Relaxed structures: Mg3WN3

In Mg3WN3, every N atom was replaced by P or As. Each began in the structure of Mg3WN3, and the atoms and the lattice relaxed within its symmetry.

Mg3WN3 (Cmcm), relaxed in LDA (VASP):
{"group": "Cmcm", "cell": {"a": 8.364, "b": 8.522, "c": 4.364}, "sites": [["Mg", "4c", 0, 0.1102, 0.75], ["Mg", "8g", 0.2493, 0.1276, 0.25], ["N", "4c", 0, 0.1425, 0.25], ["N", "8g", 0.2327, 0.38, 0.25], ["W", "4c", 0, 0.3737, 0.25]]}

Mg3WN3 (Cmcm), relaxed in OFR2 (VASP):
{"group": "Cmcm", "cell": {"a": 8.405, "b": 8.584, "c": 4.408}, "sites": [["Mg", "4c", 0, 0.1105, 0.75], ["Mg", "8g", 0.2498, 0.3727, 0.75], ["N", "4c", 0, 0.142, 0.25], ["N", "8g", 0.2326, 0.3798, 0.25], ["W", "4c", 0, 0.3724, 0.25]]}

Mg3WN3 (Cmcm), relaxed in HSE12s (our DFT code):
{"group": "Cmcm", "cell": {"a": 8.384, "b": 8.551, "c": 4.421}, "sites": [["Mg", "4c", 0, 0.1093, 0.75], ["Mg", "8g", 0.2494, 0.1275, 0.25], ["N", "4c", 0, 0.144, 0.25], ["N", "8g", 0.2306, 0.3801, 0.25], ["W", "4c", 0, 0.3722, 0.25]]}

Mg3WP3 (Cmcm), unstable to distortion according to a learned potential, relaxed in PBEsol (our DFT code):
{"group": "Cmcm", "cell": {"a": 9.661, "b": 10.337, "c": 5.048}, "sites": [["Mg", "4c", 0, 0.1006, 0.75], ["Mg", "8g", 0.2143, 0.3938, 0.75], ["P", "4c", 0, 0.1662, 0.25], ["P", "8g", 0.2307, 0.3503, 0.25], ["W", "4c", 0, 0.4131, 0.25]]}

Mg3WP3 (Cmcm), unstable to distortion according to a learned potential, relaxed in HSE06 (our DFT code):
{"group": "Cmcm", "cell": {"a": 9.723, "b": 10.369, "c": 5.085}, "sites": [["Mg", "4c", 0, 0.1019, 0.75], ["Mg", "8g", 0.2206, 0.3916, 0.75], ["P", "4c", 0, 0.1635, 0.25], ["P", "8g", 0.2286, 0.3542, 0.25], ["W", "4c", 0, 0.4131, 0.25]]}

Mg3WAs3 (Cmcm), unstable to distortion according to a learned potential, relaxed in PBEsol (our DFT code):
{"group": "Cmcm", "cell": {"a": 9.938, "b": 10.691, "c": 5.162}, "sites": [["As", "4c", 0, 0.1678, 0.25], ["As", "8g", 0.2359, 0.3524, 0.25], ["Mg", "4c", 0, 0.0904, 0.75], ["Mg", "8g", 0.1887, 0.3887, 0.75], ["W", "4c", 0, 0.4151, 0.25]]}

Mg3WAs3 (Cmcm), unstable to distortion according to a learned potential, relaxed in LDA (VASP):
{"group": "Cmcm", "cell": {"a": 9.874, "b": 10.597, "c": 5.113}, "sites": [["As", "4c", 0, 0.1674, 0.25], ["As", "8g", 0.2369, 0.3529, 0.25], ["Mg", "4c", 0, 0.0898, 0.75], ["Mg", "8g", 0.1869, 0.388, 0.75], ["W", "4c", 0, 0.4154, 0.25]]}

Mg3WAs3 (Cmcm), unstable to distortion according to a learned potential, relaxed in OFR2 (VASP):
{"group": "Cmcm", "cell": {"a": 9.923, "b": 10.672, "c": 5.162}, "sites": [["As", "4c", 0, 0.1645, 0.25], ["As", "8g", 0.2357, 0.3537, 0.25], ["Mg", "4c", 0, 0.092, 0.75], ["Mg", "8g", 0.1988, 0.3903, 0.75], ["W", "4c", 0, 0.4164, 0.25]]}

Mg3WAs3 (Cmcm), unstable to distortion according to a learned potential, relaxed in HSE06 (our DFT code):
{"group": "Cmcm", "cell": {"a": 9.958, "b": 10.725, "c": 5.215}, "sites": [["As", "4c", 0, 0.1641, 0.25], ["As", "8g", 0.2327, 0.3521, 0.25], ["Mg", "4c", 0, 0.0937, 0.75], ["Mg", "8g", 0.1983, 0.3915, 0.75], ["W", "4c", 0, 0.4142, 0.25]]}

Mg3WAs3 (Cmcm), unstable to distortion according to a learned potential, relaxed in HSE12s (our DFT code):
{"group": "Cmcm", "cell": {"a": 9.961, "b": 10.712, "c": 5.208}, "sites": [["As", "4c", 0, 0.1647, 0.25], ["As", "8g", 0.2324, 0.3524, 0.25], ["Mg", "4c", 0, 0.0937, 0.75], ["Mg", "8g", 0.1985, 0.3912, 0.75], ["W", "4c", 0, 0.4146, 0.25]]}
